Relaxed structures from a DFT study of Ir on Si's site in SiC (F-43m)

They can include metastable forms and reference structures, such as a clean host or a free molecule. Learned potentials proposed many of the starting structures, and made any amorphous part.

A periodic cell (C128IrSi127, net moment 1 μB), relaxed in DD-r2SCAN (15.3% exact exchange):
256
Lattice="-8.6886 8.6886 8.6886 8.6886 -8.6886 8.6886 8.6886 8.6886 -8.6886" pbc="T T T"
C 7.553 7.553 -7.495
Si 8.699 6.502 -6.476
Si 6.501 8.7 -6.476
C 7.6 5.414 -5.41
C 5.413 7.601 -5.41
Si 4.344 4.344 -4.344
Si 8.689 4.335 -4.333
Si 6.513 6.514 -4.336
Si 4.334 8.69 -4.333
C 7.602 3.252 -3.251
C 11.945 3.258 -3.259
C 5.427 5.428 -3.253
C 9.775 5.425 -3.25
C 3.251 7.602 -3.251
C 7.6 7.601 -3.252
C 5.425 9.775 -3.25
C 3.258 11.946 -3.259
Si 4.343 2.173 -2.174
Si 8.688 2.168 -2.169
Si 6.515 4.342 -2.169
Si 10.861 4.341 -2.168
Si 4.341 6.516 -2.169
Si 8.688 6.514 -2.168
Si 2.167 8.689 -2.169
Si 6.514 8.688 -2.168
Si 4.341 10.862 -2.168
C 7.601 1.084 -1.085
C 11.95 1.085 -1.086
C 5.428 3.257 -1.085
C 9.775 3.254 -1.084
C 3.256 5.429 -1.085
C 7.601 5.428 -1.084
C 5.428 7.602 -1.084
C 3.254 9.776 -1.084
C 1.084 11.95 -1.086
Ir -0.001 0 0
Si 4.338 0 0
Si 8.688 0 0
Si 13.038 0 0
Si 2.178 2.179 0
Si 6.514 2.17 0
Si 10.862 2.17 0.001
Si -0.001 4.339 0
Si 4.345 4.345 0
Si 8.688 4.341 0
Si 2.169 6.514 0
Si 6.515 6.516 0
Si -0.001 8.689 0
Si 4.341 8.689 0
Si 2.169 10.863 0.001
Si -0.001 13.038 0
C 3.253 -1.084 1.09
C 7.601 -1.084 1.085
C 11.95 -1.085 1.086
C 5.426 1.085 1.086
C 9.775 1.084 1.085
C 14.123 1.084 1.09
C -1.085 3.254 1.09
C 3.262 3.263 1.092
C 7.601 3.254 1.084
C 11.948 3.257 1.086
C 1.084 5.427 1.086
C 5.429 5.43 1.085
C 9.775 5.428 1.084
C -1.084 7.601 1.085
C 3.254 7.601 1.084
C 7.602 7.602 1.085
C 1.083 9.776 1.085
C 5.428 9.775 1.084
C 3.256 11.949 1.086
C -1.086 11.95 1.086
C 1.084 14.124 1.09
C 1.135 1.135 1.193
Si 4.343 -2.173 2.174
Si 8.688 -2.168 2.169
Si 13.03 -2.171 2.177
Si 2.186 -0.011 2.212
Si 6.514 0 2.172
Si 10.862 0 2.172
Si -0.012 2.187 2.212
Si 4.346 2.171 2.177
Si 8.688 2.168 2.169
Si 13.033 2.173 2.174
Si -2.173 4.344 2.174
Si 2.17 4.346 2.177
Si 6.515 4.341 2.169
Si 10.861 4.342 2.17
Si -0.001 6.515 2.172
Si 4.341 6.515 2.169
Si 8.688 6.514 2.169
Si -2.169 8.689 2.169
Si 2.167 8.688 2.169
Si 6.514 8.689 2.169
Si -0.001 10.863 2.172
Si 4.341 10.862 2.17
Si -2.171 13.031 2.177
Si 2.172 13.033 2.174
C 3.257 -3.258 3.261
C 7.602 -3.252 3.251
C 11.945 -3.258 3.259
C 1.091 -1.092 3.285
C 5.43 -1.086 3.26
C 9.775 -1.085 3.258
C -1.092 1.092 3.285
C 3.274 1.088 3.279
C 7.601 1.085 3.258
C 11.946 1.086 3.26
C -3.258 3.258 3.261
C 1.087 3.275 3.279
C 5.431 3.258 3.259
C 9.774 3.252 3.251
C -1.087 5.43 3.26
C 3.258 5.431 3.259
C 7.601 5.425 3.251
C -3.253 7.602 3.251
C 1.085 7.602 3.258
C 5.425 7.602 3.251
C -1.086 9.776 3.258
C 3.251 9.775 3.251
C -3.259 11.946 3.259
C 1.085 11.947 3.26
Si 4.344 -4.344 4.344
Si 6.517 -2.172 4.343
Si 10.86 -2.171 4.346
Si 8.688 0 4.344
Si 6.516 2.171 4.346
Si 10.859 2.172 4.343
Si -4.345 4.344 4.344
Si 4.344 4.344 4.345
Si 8.687 4.335 4.333
Si -2.172 6.517 4.343
Si 2.171 6.517 4.346
Si 6.511 6.511 4.329
Si -0.001 8.689 4.344
Si 4.334 8.688 4.333
Si -2.172 10.86 4.346
Si 2.171 10.86 4.343
Si 2.177 -2.177 4.359
Si -0.001 0 4.357
Si 4.353 -0.001 4.356
Si -2.178 2.177 4.359
Si 2.174 2.175 4.352
Si -0.002 4.354 4.356
C 5.43 -3.257 5.43
C 9.774 -3.258 5.429
C 3.263 -1.087 5.438
C 7.603 -1.087 5.431
C 1.087 1.088 5.436
C 5.436 1.086 5.438
C 9.773 1.087 5.431
C -1.087 3.263 5.438
C 3.26 3.261 5.435
C 7.602 3.258 5.429
C -3.258 5.43 5.43
C 1.086 5.437 5.438
C 5.43 5.431 5.428
C 9.776 5.414 5.41
C -1.088 7.603 5.431
C 3.258 7.603 5.429
C 7.596 7.597 5.404
C -3.259 9.775 5.429
C 1.086 9.774 5.431
C 5.413 9.776 5.41
Si 6.517 -4.342 6.512
Si 10.861 -4.345 6.515
Si 4.347 -2.173 6.52
Si 8.688 -2.174 6.517
Si 2.174 0 6.52
Si 6.52 0 6.52
Si 0 2.174 6.52
Si 4.346 2.173 6.519
Si 8.688 2.174 6.517
Si -2.174 4.347 6.52
Si 2.172 4.347 6.519
Si 6.515 4.345 6.515
Si 10.858 4.342 6.512
Si -4.343 6.518 6.512
Si -0.001 6.521 6.52
Si 4.344 6.516 6.515
Si 8.677 6.502 6.477
Si -2.175 8.689 6.517
Si 2.173 8.689 6.517
Si 6.501 8.677 6.477
Si 4.342 10.859 6.512
C 5.425 -5.426 7.597
C 9.772 -5.435 7.598
C 3.258 -3.259 7.604
C 7.603 -3.262 7.603
C 1.086 -1.086 7.604
C 5.434 -1.087 7.605
C 9.772 -1.087 7.604
C -1.087 1.086 7.604
C 3.26 1.087 7.604
C 7.604 1.087 7.604
C -3.259 3.259 7.604
C 1.086 3.26 7.604
C 5.431 3.26 7.603
C -5.426 5.426 7.597
C -1.088 5.434 7.605
C 3.259 5.432 7.603
C 7.604 5.435 7.598
C -3.262 7.604 7.603
C 1.087 7.605 7.604
C 5.434 7.604 7.598
C -5.436 9.773 7.598
Si 6.509 -6.51 8.689
Si 4.343 -4.343 8.689
Si 2.172 -2.173 8.689
Si 6.518 -2.174 8.689
Si -0.001 0 8.689
Si 4.347 0 8.689
Si -2.173 2.173 8.689
Si 2.172 2.173 8.689
Si 6.518 2.174 8.688
Si -4.344 4.343 8.689
Si -0.001 4.347 8.689
Si 4.343 4.343 8.689
Si -6.51 6.51 8.689
Si -2.175 6.519 8.689
Si 2.174 6.519 8.688
Si 6.509 6.51 8.688
C 5.431 -3.26 9.774
C 3.26 -1.087 9.773
C 1.086 1.086 9.773
C 5.434 1.087 9.773
C -1.087 3.26 9.773
C 3.258 3.259 9.773
C -3.261 5.432 9.774
C 1.087 5.434 9.773
C 5.425 5.426 9.78
Si 4.346 -2.173 10.858
Si 2.174 0 10.857
Si -0.001 2.174 10.857
Si 4.347 2.173 10.857
Si -2.174 4.347 10.858
Si 2.173 4.347 10.857
C 3.26 -3.261 11.942
C 1.087 -1.088 11.941
C -1.089 1.088 11.941
C 3.263 1.087 11.939
C -3.261 3.261 11.942
C 1.086 3.263 11.939
Si 2.174 -2.175 13.025
Si -0.001 0 13.02
Si 4.353 0.001 13.021
Si -2.175 2.175 13.025
Si 2.177 2.177 13.018
Si 0 4.354 13.021
C 3.274 -1.088 14.099
C 1.091 1.092 14.092
C -1.088 3.275 14.099
C 3.257 3.258 14.116
Si 2.186 0.011 15.165
Si 0.011 2.187 15.165
C 1.135 -1.135 16.184
C -1.136 1.135 16.184

A periodic cell (C128IrSi127, charge +1), relaxed in r2SCAN:
256
Lattice="-8.7133 8.7133 8.7133 8.7133 -8.7133 8.7133 8.7133 8.7133 -8.7133" pbc="T T T"
C 7.623 7.625 -7.623
Si 8.71 6.535 -6.535
Si 6.534 8.713 -6.535
C 7.623 5.446 -5.446
C 5.444 7.625 -5.446
C 5.445 11.98 -5.446
Si 4.358 4.356 -4.357
Si 8.712 4.358 -4.359
Si 6.535 6.537 -4.358
Si 10.884 6.534 -4.355
Si 4.358 8.713 -4.356
Si 8.71 8.714 -4.356
Si 6.533 10.89 -4.358
C 7.623 3.269 -3.269
C 11.979 3.266 -3.267
C 5.445 5.448 -3.27
C 9.8 5.445 -3.267
C 3.269 7.624 -3.265
C 7.623 7.625 -3.268
C 5.445 9.802 -3.268
C 3.268 11.981 -3.267
Si 13.071 2.178 -2.179
Si 2.179 4.355 -2.176
Si 6.537 4.365 -2.186
Si 10.892 4.358 -2.18
Si 4.358 6.535 -2.177
Si 8.712 6.538 -2.179
Si 2.185 8.71 -2.17
Si 6.534 8.713 -2.178
Si 4.356 10.889 -2.179
C 11.982 1.089 -1.091
C 16.336 1.088 -1.088
C 5.441 3.278 -1.099
C 9.803 3.269 -1.09
C 14.158 3.265 -1.086
C 3.266 5.447 -1.089
C 7.623 5.448 -1.091
C 11.979 5.446 -1.088
C 1.09 7.624 -1.086
C 5.445 7.624 -1.088
C 9.799 7.624 -1.086
C 3.269 9.802 -1.086
C 7.622 9.802 -1.088
C 1.088 11.981 -1.088
C 5.444 11.978 -1.091
C 3.265 14.158 -1.09
Si 13.071 0.001 0
Si 17.423 -0.001 0
Si 2.17 2.179 -0.001
Si 6.553 2.208 -0.029
Si 10.9 2.184 -0.006
Si 15.248 2.176 0.002
Si -0.002 4.356 0.003
Si 4.354 4.364 -0.001
Si 8.718 4.366 -0.006
Si 2.178 6.535 0.003
Si 6.534 6.537 0
Si -0.001 8.713 0.002
Si 4.357 8.713 0.002
Si 8.71 8.714 0.002
Si 2.176 10.889 0.001
Si 6.533 10.89 0
Si 4.35 13.06 -0.006
Si 2.167 15.242 -0.006
C 5.391 1.143 1.036
C 11.98 -1.089 1.09
C 1.088 1.089 1.09
C 9.808 1.092 1.086
C 14.158 1.089 1.09
C -1.09 3.267 1.09
C 3.256 3.278 1.085
C 7.626 3.274 1.086
C 11.982 3.269 1.089
C 1.085 5.448 1.09
C 5.445 5.446 1.09
C 9.803 5.448 1.089
C -1.091 7.625 1.089
C 3.267 7.624 1.09
C 7.622 7.624 1.09
C 1.087 9.802 1.09
C 5.445 9.803 1.09
C -1.091 11.98 1.09
C 3.265 11.978 1.089
C 1.086 14.157 1.089
Si 13.071 -2.179 2.179
Si 2.171 0 2.179
Ir 6.534 0 2.179
Si 10.897 0 2.179
Si -0.003 2.179 2.179
Si 4.326 2.208 2.198
Si 8.742 2.208 2.16
Si 13.071 2.179 2.178
Si -2.179 4.357 2.179
Si 2.169 4.365 2.182
Si 6.534 4.363 2.179
Si 10.899 4.365 2.175
Si -0.003 6.537 2.179
Si 4.355 6.537 2.179
Si 8.712 6.537 2.178
Si -2.179 8.713 2.179
Si 2.177 8.713 2.179
Si 6.534 8.713 2.179
Si -0.003 10.89 2.178
Si 4.355 10.89 2.178
Si -2.179 13.07 2.179
Si 2.169 13.062 2.175
C 11.982 -3.269 3.268
C 1.088 -1.089 3.268
C 5.391 -1.143 3.321
C 9.808 -1.092 3.271
C -1.09 1.089 3.267
C 3.26 1.092 3.271
C 7.677 1.143 3.321
C 11.98 1.089 3.268
C 1.086 3.269 3.268
C 5.442 3.274 3.271
C 9.811 3.278 3.272
C -1.091 5.446 3.268
C 3.265 5.448 3.268
C 7.623 5.446 3.268
C -3.268 7.625 3.268
C 1.087 7.625 3.268
C 5.445 7.624 3.267
C 9.801 7.624 3.267
C -1.091 9.802 3.268
C 3.267 9.802 3.267
C -3.268 11.98 3.268
C 1.085 11.978 3.268
C 3.256 14.149 3.272
Si 6.553 -2.208 4.387
Si 10.9 -2.184 4.363
Si 4.326 0.019 4.387
Si 8.742 -0.019 4.387
Si 2.167 2.184 4.363
Si 6.515 2.208 4.387
Si 10.897 2.179 4.358
Si -0.004 4.358 4.357
Si 4.35 4.366 4.363
Si 8.713 4.364 4.358
Si -2.18 6.535 4.355
Si 2.176 6.538 4.357
Si 6.533 6.537 4.357
Si -0.001 8.714 4.355
Si 4.357 8.714 4.355
Si 8.71 8.713 4.355
Si -2.179 10.892 4.355
Si 2.178 10.891 4.355
Si 6.534 10.89 4.357
Si 4.354 13.063 4.358
C 7.623 -5.448 5.448
C 11.979 -5.446 5.445
C 9.803 -3.269 5.448
C 1.086 1.089 5.448
C -1.09 3.265 5.444
C 3.265 3.269 5.448
C -3.269 5.444 5.444
C 1.088 5.445 5.445
C 5.444 5.448 5.448
C 9.802 5.447 5.447
C -1.09 7.624 5.446
C 3.269 7.624 5.444
C 7.622 7.624 5.446
C -3.269 9.802 5.446
C 1.09 9.803 5.444
C 5.445 9.802 5.446
C 5.441 -3.278 5.456
C 3.256 -1.093 5.456
C 7.626 -1.092 5.453
C 5.442 1.092 5.453
C 9.811 1.093 5.456
C 7.627 3.278 5.456
Si 8.712 -6.538 6.536
Si 6.537 -4.365 6.544
Si 4.354 -2.18 6.542
Si 8.718 -2.184 6.545
Si 2.169 0.003 6.544
Si 6.534 0 6.542
Si -0.004 2.178 6.536
Si 4.35 2.184 6.545
Si 8.713 2.18 6.542
Si -2.183 4.348 6.527
Si 2.176 4.358 6.537
Si 6.531 4.365 6.544
Si 10.889 4.355 6.534
Si -4.364 6.529 6.526
Si 0 6.534 6.529
Si 4.356 6.538 6.536
Si 8.71 6.535 6.534
Si -2.179 8.713 6.529
Si 2.185 8.717 6.527
Si 6.534 8.713 6.535
Si -4.359 10.893 6.529
Si 0.005 10.898 6.526
C 9.8 -5.446 7.624
C 7.623 -3.269 7.627
C 5.445 -1.089 7.625
C 3.265 1.089 7.627
C 7.623 1.089 7.625
C 1.088 3.266 7.624
C 5.444 3.269 7.627
C -1.086 5.436 7.614
C 3.268 5.445 7.624
C 7.623 5.448 7.627
C -3.272 7.621 7.618
C 1.098 7.62 7.615
C 5.445 7.625 7.625
C 9.799 7.624 7.623
C -5.457 9.807 7.615
C -1.087 9.806 7.618
Si 4.358 -4.356 8.714
Si 2.178 -2.176 8.714
Si 6.534 -2.179 8.716
Si 4.355 0.001 8.716
Si 2.176 2.178 8.716
Si 6.533 2.179 8.716
Si 0 4.35 8.713
Si 4.356 4.358 8.716
Si 8.71 4.356 8.714
Si -2.199 6.505 8.684
Si 2.184 6.534 8.713
Si 6.533 6.537 8.716
Si -4.388 8.694 8.684
Si 0.029 8.733 8.684
C -1.037 7.571 9.749
C 5.445 -3.267 9.803
C 3.267 -1.088 9.803
C 1.087 1.089 9.804
C 5.445 1.089 9.803
C -1.09 3.268 9.803
C 3.269 3.265 9.803
C -3.272 5.439 9.8
C 1.098 5.436 9.799
C 5.445 5.446 9.804
C -5.454 7.621 9.8
Si 4.357 -2.176 10.891
Si 2.177 0 10.892
Si -0.001 2.176 10.893
Si 4.357 2.176 10.893
Si 2.185 4.348 10.895
Si -2.179 4.35 10.892
Si -4.388 6.505 10.873
Si 0.029 6.505 10.911
C 3.269 -3.265 11.981
C -1.091 1.089 11.981
C 3.267 1.088 11.981
C -3.269 3.268 11.981
C 1.09 3.265 11.982
C -1.087 5.439 11.984
Si 4.356 -4.358 13.068
Si 2.176 -2.178 13.068
Si 4.355 -0.001 13.068
Si 2.178 2.176 13.07
Si 0.005 4.347 13.076
C 3.265 -1.089 14.157
C 1.085 1.089 14.157
Si 2.169 -0.003 15.241

A periodic cell (C128IrSi127, net moment 1 μB), relaxed in r2SCAN:
256
Lattice="-8.7133 8.7133 8.7133 8.7133 -8.7133 8.7133 8.7133 8.7133 -8.7133" pbc="T T T"
C 7.572 7.573 -7.517
Si 8.724 6.52 -6.496
Si 6.519 8.725 -6.496
C 7.621 5.429 -5.426
C 5.428 7.622 -5.426
Si 4.356 4.357 -4.356
Si 8.713 4.347 -4.345
Si 6.532 6.533 -4.349
Si 4.346 8.715 -4.345
C 7.623 3.261 -3.26
C 11.979 3.268 -3.268
C 5.442 5.444 -3.263
C 9.802 5.441 -3.26
C 3.26 7.624 -3.26
C 7.621 7.622 -3.262
C 5.44 9.803 -3.26
C 3.267 11.98 -3.268
Si 4.355 2.179 -2.18
Si 8.713 2.174 -2.175
Si 6.533 4.354 -2.176
Si 10.891 4.354 -2.175
Si 4.353 6.534 -2.176
Si 8.712 6.533 -2.175
Si 2.173 8.714 -2.175
Si 6.532 8.713 -2.175
Si 4.353 10.893 -2.175
C 7.622 1.087 -1.088
C 11.983 1.088 -1.089
C 5.443 3.266 -1.088
C 9.803 3.264 -1.087
C 3.265 5.444 -1.088
C 7.623 5.444 -1.087
C 5.443 7.624 -1.087
C 3.263 9.804 -1.087
C 1.087 11.984 -1.089
Ir -0.002 0 0
Si 4.351 0 0
Si 8.712 0 0
Si 13.074 0 0
Si 2.184 2.185 -0.002
Si 6.532 2.176 0
Si 10.893 2.176 0.001
Si -0.001 4.352 0
Si 4.357 4.358 0
Si 8.712 4.354 0
Si 2.175 6.533 0
Si 6.534 6.535 0
Si -0.001 8.713 0
Si 4.353 8.713 0
Si 2.175 10.894 0.001
Si -0.001 13.075 0
C 3.262 -1.088 1.094
C 7.622 -1.087 1.088
C 11.983 -1.088 1.089
C 5.441 1.088 1.089
C 9.802 1.087 1.088
C 14.162 1.088 1.094
C -1.089 3.263 1.094
C 3.272 3.273 1.095
C 7.622 3.264 1.088
C 11.981 3.266 1.089
C 1.087 5.442 1.089
C 5.445 5.446 1.088
C 9.802 5.444 1.088
C -1.088 7.623 1.088
C 3.263 7.623 1.088
C 7.623 7.624 1.088
C 1.086 9.804 1.088
C 5.443 9.803 1.088
C -1.089 11.984 1.089
C 3.265 11.982 1.089
C 1.086 14.163 1.094
C 1.139 1.14 1.196
Si 4.356 -2.179 2.18
Si 8.713 -2.174 2.175
Si 13.067 -2.177 2.183
Si 2.192 -0.012 2.218
Si 6.532 0 2.179
Si 10.892 0 2.179
Si -0.013 2.193 2.218
Si 4.358 2.177 2.183
Si 8.712 2.174 2.175
Si 13.069 2.179 2.18
Si -2.18 4.357 2.18
Si 2.176 4.359 2.183
Si 6.533 4.354 2.175
Si 10.891 4.355 2.176
Si -0.001 6.533 2.179
Si 4.353 6.534 2.175
Si 8.712 6.533 2.175
Si -2.176 8.714 2.175
Si 2.173 8.713 2.175
Si 6.532 8.714 2.175
Si -0.001 10.893 2.179
Si 4.353 10.892 2.176
Si -2.178 13.068 2.183
Si 2.178 13.07 2.181
C 3.266 -3.267 3.271
C 7.623 -3.261 3.261
C 11.979 -3.268 3.269
C 1.093 -1.095 3.294
C 5.445 -1.089 3.269
C 9.802 -1.088 3.267
C -1.096 1.094 3.294
C 3.283 1.091 3.287
C 7.622 1.088 3.267
C 11.979 1.089 3.269
C -3.268 3.267 3.271
C 1.09 3.284 3.287
C 5.446 3.268 3.269
C 9.801 3.262 3.261
C -1.09 5.446 3.269
C 3.267 5.447 3.269
C 7.622 5.441 3.261
C 1.087 7.623 3.267
C 5.44 7.623 3.261
C -1.089 9.803 3.267
C 3.26 9.803 3.261
C -3.269 11.98 3.269
C 1.088 11.981 3.269
Si 8.713 -4.347 4.346
Si 8.711 4.347 4.346
Si 6.529 6.53 4.343
Si 4.346 8.712 4.346
Si 4.356 -4.357 4.357
Si 2.182 -2.183 4.372
Si 6.535 -2.178 4.356
Si 10.89 -2.178 4.358
Si -0.001 0 4.369
Si 4.365 -0.001 4.368
Si 8.712 0 4.357
Si -2.184 2.183 4.371
Si 2.179 2.181 4.364
Si 6.534 2.178 4.358
Si 10.89 2.178 4.356
Si -4.358 4.357 4.357
Si -0.002 4.366 4.368
Si 4.355 4.356 4.357
Si -2.179 6.536 4.356
Si 2.176 6.535 4.358
Si -0.001 8.713 4.357
Si -2.179 10.891 4.358
Si 2.177 10.891 4.356
C 5.444 -3.266 5.445
C 9.801 -3.267 5.445
C 7.624 -1.09 5.447
C 9.8 1.09 5.447
C 7.623 3.267 5.445
C -3.268 5.446 5.445
C 5.445 5.446 5.443
C 9.803 5.429 5.427
C -1.091 7.625 5.447
C 3.266 7.624 5.445
C 7.618 7.619 5.42
C -3.268 9.803 5.445
C 1.089 9.802 5.447
C 5.428 9.805 5.427
C 3.271 -1.09 5.454
C 1.09 1.091 5.452
C 5.451 1.089 5.453
C -1.091 3.272 5.453
C 3.268 3.27 5.45
C 1.088 5.452 5.453
Si 6.535 -4.354 6.531
Si 10.891 -4.357 6.534
Si 4.358 -2.179 6.539
Si 8.712 -2.18 6.535
Si 2.179 0 6.539
Si 6.538 0 6.539
Si -0.001 2.18 6.539
Si 4.358 2.179 6.538
Si 8.712 2.18 6.535
Si -2.18 4.36 6.539
Si 2.178 4.359 6.538
Si 6.533 4.357 6.534
Si 10.889 4.354 6.531
Si -4.356 6.537 6.531
Si -0.002 6.539 6.539
Si 4.356 6.534 6.534
Si 8.7 6.52 6.496
Si -2.181 8.713 6.535
Si 2.179 8.713 6.535
Si 6.519 8.702 6.496
Si 4.353 10.89 6.531
C 5.439 -5.441 7.619
C 9.8 -5.45 7.62
C 3.266 -3.268 7.626
C 7.624 -3.271 7.625
C 1.088 -1.089 7.626
C 5.448 -1.09 7.627
C 9.799 -1.09 7.626
C -1.091 1.089 7.626
C 3.268 1.09 7.626
C 7.625 1.09 7.626
C -3.269 3.268 7.626
C 1.088 3.269 7.626
C 5.446 3.269 7.625
C -5.442 5.441 7.619
C -1.092 5.449 7.627
C 3.268 5.447 7.625
C 7.625 5.45 7.62
C -3.272 7.625 7.625
C 1.089 7.626 7.626
C 5.449 7.626 7.62
C -5.451 9.801 7.62
Si 6.527 -6.528 8.716
Si 4.354 -4.355 8.714
Si 2.177 -2.179 8.714
Si 6.536 -2.18 8.714
Si -0.001 0 8.714
Si 4.358 0 8.714
Si -2.18 2.179 8.714
Si 2.177 2.179 8.714
Si 6.536 2.18 8.713
Si -4.356 4.355 8.714
Si -0.001 4.359 8.714
Si 4.354 4.355 8.713
Si -6.529 6.528 8.716
Si -2.182 6.537 8.714
Si 2.179 6.537 8.713
Si 6.526 6.528 8.712
C 5.446 -3.269 9.802
C 3.268 -1.09 9.801
C 1.088 1.089 9.802
C 5.448 1.09 9.801
C -1.091 3.269 9.801
C 3.266 3.268 9.802
C -3.27 5.447 9.802
C 1.089 5.449 9.801
C 5.439 5.441 9.808
Si 4.358 -2.179 10.89
Si 2.179 0 10.889
Si -0.001 2.18 10.889
Si 4.358 2.179 10.889
Si -2.18 4.359 10.89
Si 2.178 4.36 10.889
C 3.269 -3.27 11.977
C 1.09 -1.091 11.976
C 5.451 -1.089 11.974
C -1.092 1.091 11.976
C 3.271 1.09 11.974
C -3.271 3.27 11.977
C 1.089 3.272 11.974
Si 2.18 -2.181 13.063
Si -0.001 0 13.058
Si 4.365 0.001 13.059
Si -2.182 2.181 13.063
Si 2.182 2.183 13.056
C 3.283 -1.091 14.14
C 1.093 1.095 14.134
C -1.092 3.285 14.14
C 3.266 3.267 14.157
Si 2.192 0.012 15.21
Si 0.011 2.193 15.21
C 1.139 -1.14 16.231
C -1.141 1.14 16.231
